Relaxed structures from a DFT study of a single Cu adatom on Cu(100) with Ge in a quarter of its top layer

They can include metastable forms and reference structures, such as a clean host or a free molecule. Learned potentials proposed many of the starting structures, and made any amorphous part.

A clean slab (Cu76Ge4), relaxed in r2SCAN+rVV10 with the first 32 atoms held:
80
Lattice="10.0709 0 0 0 10.0709 0 0 0 22.6" pbc="T T F"
Cu 0 0 2
Cu 2.518 0 2
Cu 5.035 0 2
Cu 7.553 0 2
Cu 0 2.518 2
Cu 2.518 2.518 2
Cu 5.035 2.518 2
Cu 7.553 2.518 2
Cu 0 5.035 2
Cu 2.518 5.035 2
Cu 5.035 5.035 2
Cu 7.553 5.035 2
Cu 0 7.553 2
Cu 2.518 7.553 2
Cu 5.035 7.553 2
Cu 7.553 7.553 2
Cu 1.259 1.259 3.78
Cu 3.776 1.259 3.78
Cu 6.294 1.259 3.78
Cu 8.812 1.259 3.78
Cu 1.259 3.776 3.78
Cu 3.776 3.776 3.78
Cu 6.294 3.776 3.78
Cu 8.812 3.776 3.78
Cu 1.259 6.294 3.78
Cu 3.776 6.294 3.78
Cu 6.294 6.294 3.78
Cu 8.812 6.294 3.78
Cu 1.259 8.812 3.78
Cu 3.776 8.812 3.78
Cu 6.294 8.812 3.78
Cu 8.812 8.812 3.78
Cu 0 0 5.568
Cu 2.518 0 5.565
Cu 5.035 0 5.568
Cu 7.553 0 5.565
Cu 0 2.518 5.565
Cu 2.518 2.518 5.578
Cu 5.035 2.518 5.565
Cu 7.553 2.518 5.578
Cu 0 5.035 5.568
Cu 2.518 5.035 5.565
Cu 5.035 5.035 5.568
Cu 7.553 5.035 5.565
Cu 0 7.553 5.565
Cu 2.518 7.553 5.578
Cu 5.035 7.553 5.565
Cu 7.553 7.553 5.578
Cu 1.253 1.253 7.36
Cu 3.782 1.253 7.36
Cu 6.289 1.253 7.36
Cu 8.818 1.253 7.36
Cu 1.253 3.782 7.36
Cu 3.782 3.782 7.36
Cu 6.289 3.782 7.36
Cu 8.818 3.782 7.36
Cu 1.253 6.289 7.36
Cu 3.782 6.289 7.36
Cu 6.289 6.289 7.36
Cu 8.818 6.289 7.36
Cu 1.253 8.818 7.36
Cu 3.782 8.818 7.36
Cu 6.289 8.818 7.36
Cu 8.818 8.818 7.36
Cu 2.518 2.518 9.087
Cu 7.553 2.518 9.087
Cu 2.518 7.553 9.087
Cu 7.553 7.553 9.087
Cu 2.518 0 9.154
Cu 7.553 0 9.154
Cu 0 2.518 9.154
Cu 5.035 2.518 9.154
Cu 2.518 5.035 9.154
Cu 7.553 5.035 9.154
Cu 0 7.553 9.154
Cu 5.035 7.553 9.154
Ge 0 0 9.28
Ge 5.035 0 9.28
Ge 0 5.035 9.28
Ge 5.035 5.035 9.28

A clean slab (Cu76Ge4), relaxed in PBEsol with the first 32 atoms held:
80
Lattice="10.08 0 0 0 10.08 0 0 0 22.6203" pbc="T T F"
Cu 0 0 2.002
Cu 2.52 0 2.002
Cu 5.04 0 2.002
Cu 7.56 0 2.002
Cu 0 2.52 2.002
Cu 2.52 2.52 2.002
Cu 5.04 2.52 2.002
Cu 7.56 2.52 2.002
Cu 0 5.04 2.002
Cu 2.52 5.04 2.002
Cu 5.04 5.04 2.002
Cu 7.56 5.04 2.002
Cu 0 7.56 2.002
Cu 2.52 7.56 2.002
Cu 5.04 7.56 2.002
Cu 7.56 7.56 2.002
Cu 1.26 1.26 3.784
Cu 3.78 1.26 3.784
Cu 6.3 1.26 3.784
Cu 8.82 1.26 3.784
Cu 1.26 3.78 3.784
Cu 3.78 3.78 3.784
Cu 6.3 3.78 3.784
Cu 8.82 3.78 3.784
Cu 1.26 6.3 3.784
Cu 3.78 6.3 3.784
Cu 6.3 6.3 3.784
Cu 8.82 6.3 3.784
Cu 1.26 8.82 3.784
Cu 3.78 8.82 3.784
Cu 6.3 8.82 3.784
Cu 8.82 8.82 3.784
Cu 0 0 5.573
Cu 2.52 0 5.568
Cu 5.04 0 5.573
Cu 7.56 0 5.568
Cu 0 2.52 5.568
Cu 2.52 2.52 5.578
Cu 5.04 2.52 5.568
Cu 7.56 2.52 5.578
Cu 0 5.04 5.573
Cu 2.52 5.04 5.568
Cu 5.04 5.04 5.573
Cu 7.56 5.04 5.568
Cu 0 7.56 5.568
Cu 2.52 7.56 5.578
Cu 5.04 7.56 5.568
Cu 7.56 7.56 5.578
Cu 1.255 1.255 7.362
Cu 3.785 1.255 7.362
Cu 6.295 1.255 7.362
Cu 8.825 1.255 7.362
Cu 1.255 3.785 7.362
Cu 3.785 3.785 7.362
Cu 6.295 3.785 7.362
Cu 8.825 3.785 7.362
Cu 1.255 6.295 7.362
Cu 3.785 6.295 7.362
Cu 6.295 6.295 7.362
Cu 8.825 6.295 7.362
Cu 1.255 8.825 7.362
Cu 3.785 8.825 7.362
Cu 6.295 8.825 7.362
Cu 8.825 8.825 7.362
Cu 2.52 2.52 9.09
Cu 7.56 2.52 9.09
Cu 2.52 7.56 9.09
Cu 7.56 7.56 9.09
Cu 2.52 0 9.15
Cu 7.56 0 9.15
Cu 0 2.52 9.15
Cu 5.04 2.52 9.15
Cu 2.52 5.04 9.15
Cu 7.56 5.04 9.15
Cu 0 7.56 9.15
Cu 5.04 7.56 9.15
Ge 0 0 9.284
Ge 5.04 0 9.284
Ge 0 5.04 9.284
Ge 5.04 5.04 9.284

A clean slab (Cu76Ge4), relaxed in RPBE with the first 32 atoms held:
80
Lattice="10.3891 0 0 0 10.3891 0 0 0 23.3142" pbc="T T F"
Cu 0 0 2.063
Cu 2.597 0 2.063
Cu 5.194 0 2.063
Cu 7.792 0 2.063
Cu 0 2.597 2.063
Cu 2.597 2.597 2.063
Cu 5.194 2.597 2.063
Cu 7.792 2.597 2.063
Cu 0 5.194 2.063
Cu 2.597 5.194 2.063
Cu 5.194 5.194 2.063
Cu 7.792 5.194 2.063
Cu 0 7.792 2.063
Cu 2.597 7.792 2.063
Cu 5.194 7.792 2.063
Cu 7.792 7.792 2.063
Cu 1.299 1.299 3.9
Cu 3.896 1.299 3.9
Cu 6.493 1.299 3.9
Cu 9.09 1.299 3.9
Cu 1.299 3.896 3.9
Cu 3.896 3.896 3.9
Cu 6.493 3.896 3.9
Cu 9.09 3.896 3.9
Cu 1.299 6.493 3.9
Cu 3.896 6.493 3.9
Cu 6.493 6.493 3.9
Cu 9.09 6.493 3.9
Cu 1.299 9.09 3.9
Cu 3.896 9.09 3.9
Cu 6.493 9.09 3.9
Cu 9.09 9.09 3.9
Cu 0 0 5.745
Cu 2.597 0 5.738
Cu 5.194 0 5.745
Cu 7.792 0 5.738
Cu 0 2.597 5.738
Cu 5.194 2.597 5.738
Cu 0 5.194 5.745
Cu 2.597 5.194 5.738
Cu 5.194 5.194 5.745
Cu 7.792 5.194 5.738
Cu 0 7.792 5.738
Cu 5.194 7.792 5.738
Cu 2.597 2.597 5.754
Cu 7.792 2.597 5.754
Cu 2.597 7.792 5.754
Cu 7.792 7.792 5.754
Cu 1.291 1.291 7.591
Cu 3.903 1.291 7.591
Cu 6.486 1.291 7.591
Cu 9.098 1.291 7.591
Cu 1.291 3.903 7.591
Cu 3.903 3.903 7.591
Cu 6.486 3.903 7.591
Cu 9.098 3.903 7.591
Cu 1.291 6.486 7.591
Cu 3.903 6.486 7.591
Cu 6.486 6.486 7.591
Cu 9.098 6.486 7.591
Cu 1.291 9.098 7.591
Cu 3.903 9.098 7.591
Cu 6.486 9.098 7.591
Cu 9.098 9.098 7.591
Cu 2.597 0 9.43
Cu 7.792 0 9.43
Cu 0 2.597 9.43
Cu 2.597 2.597 9.364
Cu 5.194 2.597 9.43
Cu 7.792 2.597 9.364
Cu 2.597 5.194 9.43
Cu 7.792 5.194 9.43
Cu 0 7.792 9.43
Cu 2.597 7.792 9.364
Cu 5.194 7.792 9.43
Cu 7.792 7.792 9.364
Ge 0 0 9.574
Ge 5.194 0 9.574
Ge 0 5.194 9.574
Ge 5.194 5.194 9.574
